Relaxed point defects in RbLaO2 (R-3m)

Each is one defect in a periodic cell, named by the atoms that it adds and removes. Nearby atoms may have rearranged, and its site needn't be the most stable one. Unless it was free, the lattice is the bulk crystal's, which may come from another functional.

One O vacancy (La12O23Rb12, charge +2), loosely relaxed in r2SCAN:
47
Lattice="-7.4754 2.158 -6.5363 -1.8688 -7.5529 -6.5363 -9.3442 1.079 6.5363" pbc="T T T"
O -11.159 -4.345 -10.916
La -9.343 -3.078 -9.943
O -5.653 -5.415 -8.641
O -11.16 -2.166 -8.632
O -7.52 -2.18 -8.647
Rb -14.951 -4.291 -6.568
Rb -9.325 -1.098 -6.564
Rb -11.283 -4.273 -6.457
Rb -13.058 -1.067 -6.522
Rb -7.483 2.157 -6.523
Rb -7.389 -4.263 -6.438
O -7.463 -6.469 -4.452
O -13.065 -3.251 -4.45
O -11.2 0.01 -4.481
O -16.875 -3.269 -4.398
O -9.338 -3.231 -4.449
O -5.606 -3.237 -4.433
O -7.472 0.067 -4.378
La -9.491 0.996 -3.4
La -5.46 1.001 -3.404
La -9.313 -5.38 -3.269
La -14.96 -2.163 -3.278
La -13.05 -5.4 -3.245
La -5.595 -5.409 -3.242
La -11.225 -2.19 -3.238
La -3.759 -2.163 -3.238
La -7.482 -2.138 -3.246
La -13.12 1.089 -3.237
O -11.221 -4.317 -2.087
O -7.452 -4.301 -2.081
O -13.104 -1.089 -2.104
O -1.876 -1.086 -2.115
O -9.351 -1.026 -2.09
O -5.594 -1.025 -2.092
O -11.174 2.126 -2.089
O -14.956 2.153 -2.082
Rb -13.101 -3.238 -0.031
Rb -9.327 -3.247 -0.031
Rb -14.965 -0.019 -0.031
Rb -11.225 -0.009 -0.002
Rb -3.741 0.025 -0.035
Rb -7.479 -0.079 0.086
O -13.109 1.083 2.044
O -11.227 -2.183 2.05
O -7.479 -2.138 2.084
O -9.332 1.094 2.082
La -9.326 -1.044 3.286

One O vacancy (La12O23Rb12, charge +1, atomic moments summing to 0.4 μB), loosely relaxed in r2SCAN:
47
Lattice="-7.4754 2.158 -6.5363 -1.8688 -7.5529 -6.5363 -9.3442 1.079 6.5363" pbc="T T T"
La -9.345 -3.134 -9.89
O -5.615 -5.415 -8.645
O -7.501 -2.154 -8.647
O -11.185 -2.149 -8.634
Rb -14.952 -4.305 -6.555
Rb -9.334 -1.101 -6.56
Rb -11.271 -4.288 -6.494
Rb -7.407 -4.276 -6.481
Rb -13.063 -1.066 -6.523
Rb -7.484 2.151 -6.523
O -11.193 0.013 -4.461
O -7.466 -6.473 -4.44
O -3.711 -6.488 -4.415
O -16.848 -3.248 -4.423
O -13.081 -3.241 -4.45
O -9.341 -3.227 -4.443
O -5.602 -3.231 -4.44
O -7.472 0.028 -4.412
La -5.515 1.034 -3.354
La -13.053 -5.395 -3.258
La -9.324 -5.378 -3.281
La -5.6 -5.395 -3.257
La -14.948 -2.156 -3.266
La -11.227 -2.185 -3.252
La -7.478 -2.157 -3.253
La -3.748 -2.166 -3.255
La -9.435 1.028 -3.347
La -13.112 1.08 -3.249
O -11.218 -4.317 -2.08
O -7.463 -4.312 -2.072
O -13.091 -1.085 -2.08
O -9.364 -1.06 -2.101
O -5.586 -1.057 -2.102
O -1.873 -1.078 -2.098
O -11.208 2.137 -2.101
O -14.952 2.161 -2.081
Rb -13.096 -3.239 -0.018
Rb -9.332 -3.241 -0.024
Rb -7.477 -0.064 0.041
Rb -14.961 -0.007 -0.024
Rb -11.204 0.009 -0.006
Rb -3.757 0.022 -0.026
O -11.215 -2.184 2.065
O -7.48 -2.153 2.088
O -13.11 1.088 2.065
O -9.333 1.087 2.089
La -9.33 -1.049 3.282

One La vacancy (La11O24Rb12, charge -3), loosely relaxed in r2SCAN:
47
Lattice="-7.4754 2.158 -6.5363 -1.8688 -7.5529 -6.5363 -9.3442 1.079 6.5363" pbc="T T T"
La -9.348 -3.23 -9.808
O -9.344 -5.4 -8.579
O -5.648 -5.372 -8.643
O -7.473 -2.21 -8.644
O -11.154 -2.141 -8.605
Rb -15.016 -4.289 -6.635
Rb -9.279 -0.965 -6.561
Rb -3.874 -4.319 -6.521
Rb -5.672 -1.201 -6.518
Rb -12.936 -1.001 -6.493
Rb -11.143 -4.356 -6.441
Rb -7.597 -4.392 -6.394
O -7.143 -6.642 -4.606
O -9.318 -2.874 -4.606
O -16.815 -3.242 -4.499
O -13.071 -3.248 -4.537
O -3.696 -6.503 -4.434
O -5.624 -3.254 -4.449
O -11.172 0.019 -4.4
O -7.475 0.044 -4.436
La -12.997 -5.392 -3.321
La -14.939 -2.156 -3.298
La -11.176 -2.227 -3.274
La -3.742 -2.163 -3.267
La -13.118 1.139 -3.271
La -5.598 1.061 -3.27
La -5.691 -5.401 -3.226
La -7.515 -2.236 -3.228
La -9.351 1.068 -3.244
O -13.118 -1.106 -2.141
O -1.846 -1.071 -2.1
O -5.559 -1.046 -2.066
O -9.338 -1.099 -2.01
O -11.222 2.165 -2.01
O -11.54 -4.157 -1.938
O -7.159 -4.137 -1.882
O -14.974 1.786 -1.937
Rb -11.09 -6.41 -0.146
Rb -9.348 -3.316 -0.097
Rb -11.351 -0.085 -0.051
Rb -3.599 -0.008 -0.024
Rb -7.472 0.071 0.096
O -9.658 0.892 1.879
O -7.474 -2.149 2
O -11.265 -2.198 2.064
O -13.137 1.05 2.064
La -9.294 -1.017 3.216

One interstitial O atom (La12O25Rb12, charge -2), loosely relaxed in r2SCAN:
49
Lattice="-7.4754 2.158 -6.5363 -1.8688 -7.5529 -6.5363 -9.3442 1.079 6.5363" pbc="T T T"
Rb -9.311 -5.395 -13.021
La -9.341 -3.261 -9.721
O -5.62 -5.355 -8.553
O -11.23 -2.258 -8.591
O -7.435 -2.221 -8.557
O -9.386 -5.437 -8.519
Rb -3.72 -4.518 -6.564
Rb -9.385 -1.078 -6.579
Rb -5.766 -0.989 -6.571
Rb -14.954 -4.393 -6.499
Rb -11.214 -4.352 -6.501
Rb -7.419 -4.3 -6.487
O -7.481 -6.501 -4.493
O -16.848 -3.267 -4.451
O -13.069 -3.273 -4.492
O -9.351 -3.256 -4.487
O -11.176 0.006 -4.512
O -3.738 -6.529 -4.424
O -7.508 -0.001 -4.423
O -5.868 -3.409 -4.306
La -3.737 -2.179 -3.617
La -9.318 -5.402 -3.254
La -14.953 -2.175 -3.289
La -11.217 -2.176 -3.306
La -13.08 1.066 -3.298
La -9.34 1.067 -3.262
La -13.079 -5.405 -3.209
La -5.619 -5.424 -3.212
La -7.489 -2.181 -3.21
La -5.61 1.072 -3.187
O -13.08 -1.093 -2.319
O -11.148 -4.301 -2.077
O -9.385 -1.105 -2.083
O -5.675 -1.069 -2.063
O -1.792 -1.056 -2.052
O -11.237 2.109 -2.078
O -14.896 2.178 -2.077
O -7.518 -4.361 -1.967
Rb -5.574 -3.233 -0.057
Rb -9.384 -3.222 0.037
Rb -3.735 -0.059 -0.044
Rb -7.496 -0.016 0.027
Rb -11.05 0.075 -0.034
O -13.087 -1.092 0.847
O -7.481 -2.155 2.049
O -9.312 1.076 2.129
O -10.958 -2.325 2.238
O -13.082 1.363 2.237
La -9.336 -1.096 3.322

One interstitial O atom (La12O25Rb12, charge -1, atomic moments summing to 0.9 μB), loosely relaxed in r2SCAN:
49
Lattice="-7.4754 2.158 -6.5363 -1.8688 -7.5529 -6.5363 -9.3442 1.079 6.5363" pbc="T T T"
La -9.343 -3.27 -9.769
O -5.604 -5.386 -8.57
O -11.214 -2.219 -8.603
O -7.462 -2.236 -8.611
O -9.373 -5.454 -8.55
Rb -13.087 -1.112 -6.563
Rb -9.411 -1.089 -6.564
Rb -5.946 -0.96 -6.596
Rb -1.882 -7.507 -6.506
Rb -14.951 -4.457 -6.507
Rb -11.198 -4.337 -6.513
Rb -7.441 -4.331 -6.503
O -7.479 -6.524 -4.457
O -16.839 -3.302 -4.458
O -13.066 -3.307 -4.482
O -9.333 -3.274 -4.477
O -11.2 -0.019 -4.487
O -3.739 -6.521 -4.447
O -7.5 -0.004 -4.414
O -5.751 -3.386 -4.348
La -3.735 -2.18 -3.392
La -9.33 -5.437 -3.254
La -14.954 -2.2 -3.303
La -11.214 -2.189 -3.292
La -9.346 1.041 -3.278
La -13.057 -5.405 -3.192
La -5.609 -5.44 -3.231
La -7.475 -2.207 -3.238
La -13.086 1.029 -3.247
La -5.626 1.069 -3.197
O -13.087 -1.147 -2.256
O -11.188 -4.319 -2.058
O -9.347 -1.143 -2.103
O -5.612 -1.105 -2.075
O -1.846 -1.108 -2.067
O -14.938 2.143 -2.084
O -11.221 2.102 -2.078
O -7.507 -4.371 -2.016
Rb -10.876 0.088 -0.06
Rb -9.356 -3.28 0.011
Rb -13.083 -3.1 0.009
Rb -7.417 -0.045 0.024
Rb -3.717 -0.018 0.003
O -13.088 -0.62 0.922
O -7.487 -2.175 2.06
O -9.319 1.066 2.129
O -11.063 -2.306 2.17
O -13.08 1.245 2.21
La -9.352 -1.122 3.28

One interstitial Rb atom (La12O24Rb13, charge +1), loosely relaxed in r2SCAN:
49
Lattice="-7.4754 2.158 -6.5363 -1.8688 -7.5529 -6.5363 -9.3442 1.079 6.5363" pbc="T T T"
La -9.355 -3.258 -9.779
O -9.378 -5.428 -8.579
O -5.649 -5.423 -8.638
O -7.509 -2.199 -8.637
O -11.225 -2.167 -8.531
Rb -3.839 -4.986 -6.649
Rb -6.211 -0.849 -6.65
Rb -14.957 -4.358 -6.523
Rb -18.613 -4.286 -6.533
Rb -7.456 -4.316 -6.512
Rb -11.113 -4.149 -6.502
Rb -13.191 -1.152 -6.465
Rb -9.47 -1.094 -6.463
O -13.083 -3.276 -4.452
O -7.452 -6.47 -4.438
O -3.74 -6.533 -4.429
O -16.85 -3.265 -4.436
O -9.316 -3.234 -4.44
O -5.552 -3.218 -4.416
O -11.234 -0.025 -4.447
O -7.517 0.007 -4.427
La -13.093 -5.418 -3.309
La -14.972 -2.18 -3.284
La -9.334 1.074 -3.312
La -9.326 -5.391 -3.239
La -5.612 -5.399 -3.249
La -11.214 -2.181 -3.245
La -7.473 -2.18 -3.246
La -13.091 1.069 -3.245
La -5.616 1.064 -3.244
La -3.746 -2.173 -2.981
O -11.221 -4.331 -2.071
O -7.462 -4.322 -2.062
O -13.109 -1.107 -2.15
O -9.324 -1.126 -2.085
O -14.954 2.15 -2.073
O -11.236 2.183 -2.09
O -5.612 -1.099 -1.998
O -1.84 -1.071 -1.99
Rb -10.472 0.425 -0.17
Rb -9.371 -3.239 0.01
Rb -7.277 -0.015 0.032
Rb -3.814 -0.122 0.075
Rb -12.949 -1.024 0.461
O -7.501 -2.158 2.085
O -13.088 1.066 2.145
O -9.297 1.094 2.136
O -11.212 -2.176 2.154
La -9.357 -1.092 3.233

One interstitial La atom (La13O24Rb12, charge +3), loosely relaxed in r2SCAN:
49
Lattice="-7.4754 2.158 -6.5363 -1.8688 -7.5529 -6.5363 -9.3442 1.079 6.5363" pbc="T T T"
La -9.369 -3.271 -9.835
O -5.656 -5.501 -8.719
O -9.33 -5.404 -8.667
O -7.575 -2.166 -8.711
O -11.198 -2.17 -8.53
Rb -3.843 -5.061 -6.767
Rb -6.258 -0.818 -6.747
Rb -14.957 -4.321 -6.542
Rb -7.479 -4.331 -6.544
Rb -11.127 -4.164 -6.513
Rb -13.225 -1.17 -6.394
Rb -9.469 -1.127 -6.382
O -5.387 -3.136 -4.62
O -3.743 -6.521 -4.452
O -7.433 -6.515 -4.397
O -16.798 -3.232 -4.421
O -13.09 -3.219 -4.362
O -9.345 -3.196 -4.405
O -14.931 -0.031 -4.352
O -7.513 0.004 -4.445
O -11.288 -0.054 -4.347
La -13.05 -5.417 -3.377
La -9.329 -5.385 -3.278
La -5.585 -5.41 -3.258
La -7.483 -2.156 -3.255
La -9.334 1.088 -3.336
La -5.645 1.072 -3.292
La -15.006 -2.212 -3.226
La -11.186 -2.195 -3.182
La -13.084 1.109 -3.187
La -3.72 -2.149 -2.673
O -11.23 -4.377 -2.13
O -7.425 -4.302 -2.138
O -9.265 -1.127 -2.109
O -14.996 2.16 -2.128
O -11.207 2.239 -2.109
O -5.612 -1.07 -1.995
O -1.817 -1.044 -1.987
O -13.076 -1.115 -1.585
Rb -10.542 0.388 -0.24
Rb -11.13 -6.444 -0.019
Rb -9.338 -3.257 -0.013
Rb -7.301 -0.017 0.029
Rb -3.851 -0.113 0.16
La -13.032 -1.093 0.746
O -11.344 -2.077 1.934
O -13.045 0.866 1.919
O -9.305 1.087 2.072
La -9.336 -1.061 3.172

One interstitial La atom (La13O24Rb12, charge +2, atomic moments summing to 0.7 μB), loosely relaxed in r2SCAN:
49
Lattice="-7.4754 2.158 -6.5363 -1.8688 -7.5529 -6.5363 -9.3442 1.079 6.5363" pbc="T T T"
La -9.355 -3.265 -9.841
O -5.649 -5.488 -8.71
O -9.331 -5.4 -8.659
O -7.565 -2.166 -8.71
O -11.209 -2.263 -8.576
Rb -3.839 -5.024 -6.757
Rb -6.253 -0.828 -6.753
Rb -14.931 -4.301 -6.562
Rb -7.488 -4.337 -6.556
Rb -11.14 -4.181 -6.518
Rb -13.192 -1.151 -6.409
Rb -9.464 -1.162 -6.404
O -5.452 -3.161 -4.62
O -3.727 -6.528 -4.466
O -7.506 0.017 -4.465
O -7.465 -6.527 -4.396
O -16.768 -3.222 -4.446
O -13.085 -3.217 -4.357
O -9.372 -3.22 -4.396
O -14.925 -0.032 -4.354
O -11.289 -0.056 -4.294
La -13.054 -5.421 -3.37
La -9.331 -5.398 -3.27
La -5.602 -5.417 -3.281
La -7.482 -2.161 -3.279
La -9.32 1.08 -3.348
La -5.627 1.064 -3.304
La -15.004 -2.201 -3.228
La -13.089 1.086 -3.15
La -11.2 -2.186 -3.148
La -3.719 -2.164 -2.575
O -11.233 -4.381 -2.112
O -7.438 -4.306 -2.133
O -9.257 -1.128 -2.106
O -15.005 2.157 -2.11
O -11.2 2.239 -2.107
O -5.682 -1.042 -2.038
O -1.751 -1.022 -2.023
O -13.03 -1.064 -1.553
Rb -10.562 0.364 -0.258
Rb -11.133 -6.439 -0.02
Rb -9.313 -3.249 -0.026
Rb -7.312 -0.022 0.019
Rb -3.86 -0.085 0.136
La -13.059 -1.082 0.864
O -11.301 -2.109 1.907
O -13.069 0.954 1.903
O -9.306 1.087 2.051
La -9.341 -1.061 3.169

O in place of one Rb atom (La12O25Rb11, charge -1), loosely relaxed in r2SCAN:
48
Lattice="-7.4754 2.158 -6.5363 -1.8688 -7.5529 -6.5363 -9.3442 1.079 6.5363" pbc="T T T"
La -9.32 -3.277 -9.774
O -5.559 -5.462 -8.552
O -9.354 -5.435 -8.568
O -11.208 -2.169 -8.574
O -7.476 -2.148 -8.556
Rb -3.665 -4.488 -6.487
Rb -15.157 -4.354 -6.49
Rb -11.24 -4.339 -6.49
Rb -7.478 -4.348 -6.48
Rb -13.11 -1.105 -6.538
Rb -9.242 -0.971 -6.546
Rb -5.655 -1.008 -6.512
O -11.165 -0.005 -4.523
O -7.504 -6.461 -4.416
O -13.11 -3.251 -4.443
O -9.329 -3.25 -4.445
O -5.649 -3.295 -4.442
O -3.792 -6.447 -4.312
O -16.753 -3.245 -4.293
O -7.449 -0.088 -4.338
La -11.203 -2.075 -3.39
La -3.764 -2.211 -3.298
La -13.067 1.064 -3.296
La -9.301 1.091 -3.279
La -13.083 -5.474 -3.188
La -9.355 -5.457 -3.17
La -5.626 -5.42 -3.19
La -14.929 -2.189 -3.192
La -7.491 -2.2 -3.216
La -5.612 1.055 -3.233
O -1.964 -1.2 -2.179
O -14.872 2.026 -2.166
O -11.233 -4.026 -2.103
O -13.031 -1.068 -2.091
O -9.374 -1.078 -2.086
O -11.212 2.112 -2.056
O -7.522 -4.36 -1.999
O -5.594 -1.109 -2.037
O -11.188 -5.318 -1.39
Rb -11.228 -0.047 -0.007
Rb -7.485 -0.043 0.031
Rb -3.543 -0.027 0.008
Rb -9.443 -3.411 0.061
O -11.209 -2.232 2.087
O -7.489 -2.216 2.091
O -13.072 1.091 2.111
O -9.332 1.086 2.121
La -9.352 -1.108 3.31

O in place of one Rb atom (La12O25Rb11, charge -3), loosely relaxed in r2SCAN:
48
Lattice="-7.4754 2.158 -6.5363 -1.8688 -7.5529 -6.5363 -9.3442 1.079 6.5363" pbc="T T T"
O -11.267 -4.333 -10.813
La -9.352 -3.268 -9.73
O -5.563 -5.502 -8.587
O -9.4 -5.439 -8.501
O -11.226 -2.142 -8.549
O -7.531 -2.134 -8.516
Rb -9.236 -0.854 -6.552
Rb -11.224 -4.333 -6.457
Rb -5.706 -0.993 -6.529
Rb -15.241 -4.325 -6.447
Rb -7.464 -4.345 -6.423
O -13.292 -3.153 -4.612
O -9.318 -3.044 -4.571
O -11.171 0.077 -4.58
O -7.344 -6.54 -4.506
O -5.684 -3.263 -4.441
O -7.498 -0.04 -4.32
O -16.775 -3.223 -4.087
La -13.187 -5.439 -3.473
La -11.251 -2.104 -3.481
La -3.803 -2.225 -3.322
La -13.089 1.079 -3.341
La -5.676 -5.424 -3.231
La -7.546 -2.198 -3.246
La -9.361 1.085 -3.243
La -5.663 1.058 -3.208
La -14.924 -2.183 -3.114
La -9.561 -5.445 -2.68
O -11.511 -4.154 -2.612
O -1.99 -1.092 -2.239
O -14.922 1.886 -2.203
O -13.016 -1.06 -2.109
O -9.444 -1.102 -2.079
O -7.428 -4.274 -2.029
O -5.611 -1.1 -2.025
O -11.243 2.123 -2.023
O -10.079 -5.416 -0.65
Rb -12.455 -3.997 -0.084
Rb -11.33 -0.111 -0.059
Rb -5.631 -3.23 -0.031
Rb -3.615 -0.002 -0.036
Rb -9.216 -3.097 0.109
Rb -7.478 0.072 0.114
O -9.45 0.947 2.032
O -13.245 1.012 2.019
O -11.249 -2.254 2.092
O -7.479 -2.218 2.098
La -9.386 -1.095 3.282

O in place of one Rb atom (La12O25Rb11, charge -2, atomic moments summing to 0.9 μB), loosely relaxed in r2SCAN:
48
Lattice="-7.4754 2.158 -6.5363 -1.8688 -7.5529 -6.5363 -9.3442 1.079 6.5363" pbc="T T T"
La -9.342 -3.248 -9.772
O -9.366 -5.417 -8.564
O -11.217 -2.149 -8.563
O -5.578 -5.436 -8.543
O -7.489 -2.139 -8.538
Rb -7.492 -4.353 -6.468
Rb -15.336 -4.324 -6.5
Rb -11.259 -4.337 -6.497
Rb -13.116 -1.106 -6.541
Rb -5.643 -1.018 -6.517
Rb -9.235 -0.931 -6.54
O -11.151 0.05 -4.569
O -13.17 -3.25 -4.493
O -5.649 -3.276 -4.455
O -9.317 -3.232 -4.465
O -7.459 -6.474 -4.444
O -3.789 -6.437 -4.314
O -7.443 -0.069 -4.347
O -16.778 -3.227 -4.233
La -11.21 -2.106 -3.401
La -3.765 -2.191 -3.301
La -13.061 1.063 -3.346
La -9.319 1.086 -3.292
La -13.076 -5.418 -3.201
La -5.653 -5.422 -3.206
La -14.939 -2.165 -3.189
La -7.504 -2.187 -3.226
La -5.608 1.057 -3.224
La -9.44 -5.441 -3.061
O -11.321 -4.034 -2.25
O -1.984 -1.156 -2.19
O -14.832 1.92 -2.204
O -13.05 -1.067 -2.088
O -9.368 -1.064 -2.075
O -11.214 2.116 -2.058
O -7.491 -4.322 -2.007
O -5.599 -1.101 -2.023
O -10.607 -5.787 -1.033
Rb -12.935 -3.464 0.011
Rb -9.472 -3.37 0.029
Rb -11.257 -0.018 -0.02
Rb -7.5 -0.014 0.042
Rb -3.556 0.002 -0.001
O -11.222 -2.203 2.086
O -7.514 -2.224 2.054
O -13.101 1.096 2.092
O -9.36 1.063 2.114
La -9.349 -1.088 3.337

O in place of one La atom (La11O25Rb12, charge +1), loosely relaxed in r2SCAN:
48
Lattice="-7.4754 2.158 -6.5363 -1.8688 -7.5529 -6.5363 -9.3442 1.079 6.5363" pbc="T T T"
La -9.374 -3.235 -9.82
O -7.496 -2.118 -8.653
O -9.391 -5.4 -8.596
O -5.606 -5.392 -8.612
O -11.186 -2.138 -8.633
Rb -15.089 -4.229 -6.678
Rb -9.292 -0.925 -6.59
Rb -3.81 -4.366 -6.496
Rb -11.196 -4.219 -6.519
Rb -5.654 -1.239 -6.465
Rb -7.636 -4.409 -6.388
O -9.343 -2.822 -4.663
O -7.185 -6.712 -4.58
O -5.616 -3.302 -4.475
O -3.72 -6.488 -4.438
O -13.134 -3.272 -4.445
O -16.833 -3.232 -4.435
O -11.23 -0.031 -4.398
O -7.51 0.053 -4.417
La -11.166 -2.117 -3.393
La -13.361 -5.39 -3.347
La -3.79 -2.2 -3.269
La -14.962 -2.137 -3.266
La -5.715 1.072 -3.259
O -10.22 -5.445 -3.229
La -5.697 -5.413 -3.237
La -7.524 -2.217 -3.249
La -13.136 1.145 -3.23
La -9.382 1.097 -3.235
O -11.042 -4.646 -2.35
O -1.884 -1.005 -2.192
O -13.034 -1.143 -2.106
O -5.617 -1.043 -2.109
O -9.405 -1.117 -2.048
O -11.236 2.165 -2.003
O -7.182 -4.104 -1.926
O -15.005 1.754 -1.871
Rb -11.294 -0.037 -0.069
Rb -16.731 3.211 -0.054
Rb -9.298 -3.273 -0.041
Rb -5.52 -3.15 0.025
Rb -3.641 -0.057 -0.007
Rb -7.43 0.042 0.07
O -13.139 1.069 2.028
O -11.226 -2.146 2.07
O -7.531 -2.133 2.078
O -9.141 1.417 2.311
La -9.324 -1.118 3.341

O in place of one La atom (La11O25Rb12, charge -1), loosely relaxed in r2SCAN:
48
Lattice="-7.4754 2.158 -6.5363 -1.8688 -7.5529 -6.5363 -9.3442 1.079 6.5363" pbc="T T T"
La -9.371 -3.216 -9.818
O -7.5 -2.127 -8.65
O -9.376 -5.397 -8.577
O -5.611 -5.372 -8.603
O -11.162 -2.126 -8.613
Rb -15.09 -4.252 -6.687
Rb -9.271 -0.899 -6.581
Rb -3.789 -4.381 -6.505
Rb -11.179 -4.209 -6.506
Rb -5.661 -1.276 -6.458
Rb -7.64 -4.394 -6.361
O -9.314 -2.78 -4.665
O -7.171 -6.684 -4.574
O -3.692 -6.491 -4.453
O -5.601 -3.309 -4.469
O -16.822 -3.218 -4.454
O -13.153 -3.246 -4.494
O -11.195 -0.016 -4.41
O -7.488 0.085 -4.426
La -13.344 -5.379 -3.354
La -11.156 -2.148 -3.413
La -3.776 -2.203 -3.26
La -14.948 -2.121 -3.262
La -9.37 1.108 -3.252
La -5.706 1.082 -3.26
O -10.385 -5.56 -3.192
La -5.716 -5.408 -3.226
La -7.531 -2.235 -3.233
La -13.115 1.14 -3.243
O -11.189 -4.603 -2.332
O -1.893 -1.01 -2.174
O -13.021 -1.2 -2.088
O -5.594 -1.022 -2.095
O -9.399 -1.12 -2.034
O -11.222 2.143 -1.989
O -7.172 -4.118 -1.903
O -14.956 1.65 -1.858
Rb -9.298 -3.279 -0.053
Rb -11.28 -0.041 -0.061
Rb -5.51 -3.134 0.019
Rb -3.643 -0.038 0.007
Rb -7.434 0.07 0.1
O -7.532 -2.118 2.049
O -13.144 1.065 2.02
O -11.228 -2.144 2.059
O -9.303 1.374 2.201
La -9.285 -1.061 3.371
Rb -9.224 1.065 6.434

O in place of one La atom (La11O25Rb12, charge -3), loosely relaxed in r2SCAN:
48
Lattice="-7.4754 2.158 -6.5363 -1.8688 -7.5529 -6.5363 -9.3442 1.079 6.5363" pbc="T T T"
O -11.123 -4.319 -10.944
La -9.321 -3.211 -9.777
O -5.564 -5.368 -8.639
O -7.424 -2.153 -8.641
O -11.115 -2.113 -8.565
O -9.306 -5.371 -8.541
Rb -14.967 -4.285 -6.595
Rb -3.891 -4.319 -6.468
Rb -5.69 -1.213 -6.467
Rb -12.913 -0.982 -6.462
Rb -9.248 -0.922 -6.532
Rb -11.106 -4.333 -6.417
Rb -7.592 -4.382 -6.318
O -7.063 -6.606 -4.592
O -9.255 -2.815 -4.594
O -13.032 -3.258 -4.521
O -16.78 -3.215 -4.469
O -5.583 -3.229 -4.39
O -11.126 0.046 -4.382
O -7.431 0.072 -4.397
La -12.954 -5.334 -3.26
La -11.132 -2.216 -3.269
La -14.902 -2.139 -3.282
La -3.679 -2.135 -3.251
La -13.081 1.18 -3.264
La -5.645 -5.386 -3.178
La -7.487 -2.2 -3.183
La -9.311 1.104 -3.218
La -5.565 1.087 -3.243
O -13.094 -1.089 -2.184
O -1.776 -1.021 -2.097
O -9.325 -1.071 -1.988
O -5.514 -1.023 -2.035
O -11.192 2.173 -1.98
O -11.546 -4.07 -1.859
O -14.897 1.735 -1.862
O -7.12 -4.114 -1.849
Rb -11.008 -6.369 -0.16
Rb -9.324 -3.267 -0.065
Rb -11.501 -0.155 -0.126
Rb -3.554 0.003 0.011
Rb -7.441 0.101 0.122
O -9.853 0.794 1.532
O -7.463 -2.112 2.022
O -11.229 -2.192 2.095
O -13.124 1.068 2.098
O -8.834 1.345 2.483
La -9.238 -1.008 3.276

O in place of one La atom (La11O25Rb12, charge -5), relaxed in r2SCAN:
48
Lattice="-7.4754 2.158 -6.5363 -1.8688 -7.5529 -6.5363 -9.3442 1.079 6.5363" pbc="T T T"
O -11.016 -4.295 -10.943
La -9.276 -3.151 -9.75
O -5.716 -5.395 -8.563
O -9.392 -5.395 -8.539
O -7.467 -2.286 -8.501
O -11.053 -2 -8.543
Rb -9.205 -0.948 -6.588
Rb -14.973 -4.255 -6.543
Rb -5.717 -1.268 -6.49
Rb -3.924 -4.349 -6.446
Rb -12.927 -1.008 -6.433
Rb -11.039 -4.493 -6.259
Rb -7.667 -4.567 -6.243
O -6.622 -6.439 -4.584
O -9.309 -2.834 -4.595
O -16.834 -3.222 -4.472
O -13.063 -3.2 -4.511
O -5.587 -3.182 -4.371
O -11.194 0.091 -4.432
O -7.523 0.07 -4.398
La -13.242 1.462 -3.368
La -7.531 -2.211 -3.251
La -11.23 -2.132 -3.252
La -3.645 -2.058 -3.291
La -9.415 1.163 -3.27
La -13.109 -5.286 -3.232
La -14.967 -2.051 -3.222
La -5.65 1.119 -3.248
La -5.537 -5.286 -3.058
O -13.128 -1.132 -2.105
O -5.512 -1.021 -2.065
O -1.804 -0.981 -2.052
O -9.41 -1.06 -2.037
O -11.55 -4.089 -1.902
O -11.176 2.274 -1.919
O -7.185 -4.048 -1.84
O -14.921 1.76 -1.686
Rb -7.497 -0.178 -0.237
Rb -11.071 -6.395 -0.106
Rb -9.401 -3.304 -0.065
Rb -11.537 -0.002 -0.133
Rb -3.54 -0.045 -0.033
O -10.127 1.028 1.814
O -7.541 -2.369 1.936
O -11.258 -2.169 2.031
O -13.267 1.12 2.074
O -7.425 0.422 2.222
La -9.139 -0.697 3.071

O in place of one La atom (La11O25Rb12, charge -2, atomic moments summing to 0.8 μB), loosely relaxed in r2SCAN:
48
Lattice="-7.4754 2.158 -6.5363 -1.8688 -7.5529 -6.5363 -9.3442 1.079 6.5363" pbc="T T T"
O -11.141 -4.322 -10.941
La -9.329 -3.219 -9.792
O -9.309 -5.377 -8.559
O -5.567 -5.372 -8.629
O -11.119 -2.12 -8.571
O -7.431 -2.145 -8.636
Rb -14.978 -4.279 -6.596
Rb -11.118 -4.286 -6.458
Rb -3.881 -4.312 -6.451
Rb -5.673 -1.21 -6.454
Rb -12.914 -0.982 -6.46
Rb -9.239 -0.913 -6.54
Rb -7.598 -4.384 -6.342
O -7.12 -6.624 -4.593
O -9.294 -2.841 -4.592
O -13.04 -3.255 -4.499
O -16.785 -3.217 -4.462
O -5.592 -3.23 -4.401
O -11.15 0.036 -4.378
O -7.44 0.063 -4.4
La -11.135 -2.198 -3.26
La -14.91 -2.144 -3.294
La -5.58 1.087 -3.257
La -13.08 1.158 -3.262
La -5.645 -5.365 -3.176
La -13.029 -5.312 -3.248
La -7.471 -2.21 -3.175
La -3.699 -2.145 -3.241
La -9.323 1.092 -3.209
O -13.092 -1.093 -2.167
O -1.776 -1.02 -2.126
O -9.319 -1.076 -1.992
O -5.521 -1.02 -2.04
O -11.199 2.18 -1.995
O -11.528 -4.1 -1.862
O -7.133 -4.124 -1.856
O -14.904 1.764 -1.864
Rb -11.027 -6.381 -0.138
Rb -9.322 -3.285 -0.068
Rb -11.455 -0.136 -0.12
Rb -3.546 0.002 0.005
Rb -7.399 0.052 0.074
O -9.747 0.85 1.579
O -7.474 -2.126 2.038
O -11.209 -2.163 2.102
O -13.081 1.078 2.108
O -8.754 1.404 2.479
La -9.244 -1.066 3.294
